Relaxed surfaces of GeSe2 (P21/c)

Miller indices refer to the conventional cell with roughly a = 7.1 Å, b = 17.1 Å, c = 12.2 Å, beta = 91.1°. A slab's termination, or an adsorbate's site, needn't be the most stable one. Unless it was free, the lattice is the bulk crystal's, which may come from another functional.

A (001) slab (16 Ge and 32 Se atoms), relaxed in r2SCAN+D4:
48
Lattice="7.0614 0 0 0 16.9777 0 0 0 23.547" pbc="T T F"
Se 0.684 2.812 6.935
Se 4.19 2.899 6.941
Se 5.552 6.498 7.042
Se 4.783 10.253 7.201
Se 2.029 16.368 7.177
Se 1.213 12.623 7.279
Se 1.265 8.882 8.137
Ge 5.994 8.489 8.245
Se 4.782 13.953 8.211
Ge 2.45 14.353 8.348
Ge 5.953 2.561 8.454
Ge 2.418 3.227 8.478
Ge 1.221 11.062 9.047
Ge 4.768 11.739 9.031
Ge 4.716 5.869 9.171
Se 2.391 5.441 9.312
Ge 1.202 16.975 9.318
Se 5.93 0.405 9.435
Se 5.987 4.141 10.196
Se 2.402 1.782 10.342
Se 5.137 7.868 10.375
Se 1.635 14.972 10.495
Se 6.488 11.293 10.574
Se 2.983 11.442 10.56
Se 4.078 5.536 12.987
Se 0.573 5.684 12.973
Se 5.426 2.006 13.052
Se 1.924 9.11 13.172
Se 4.659 15.196 13.205
Se 1.075 12.837 13.351
Se 1.131 16.573 14.112
Ge 5.859 0.002 14.229
Se 4.671 11.537 14.235
Ge 2.345 11.109 14.376
Ge 2.294 5.239 14.516
Ge 5.84 5.916 14.5
Ge 4.643 13.751 15.069
Ge 1.108 14.417 15.093
Ge 4.611 2.625 15.199
Se 2.279 3.025 15.336
Ge 1.067 8.488 15.302
Se 5.796 8.096 15.41
Se 5.849 4.354 16.268
Se 2.278 6.724 16.346
Se 5.032 0.609 16.37
Se 1.509 10.48 16.505
Se 2.872 14.079 16.607
Se 6.378 14.165 16.612
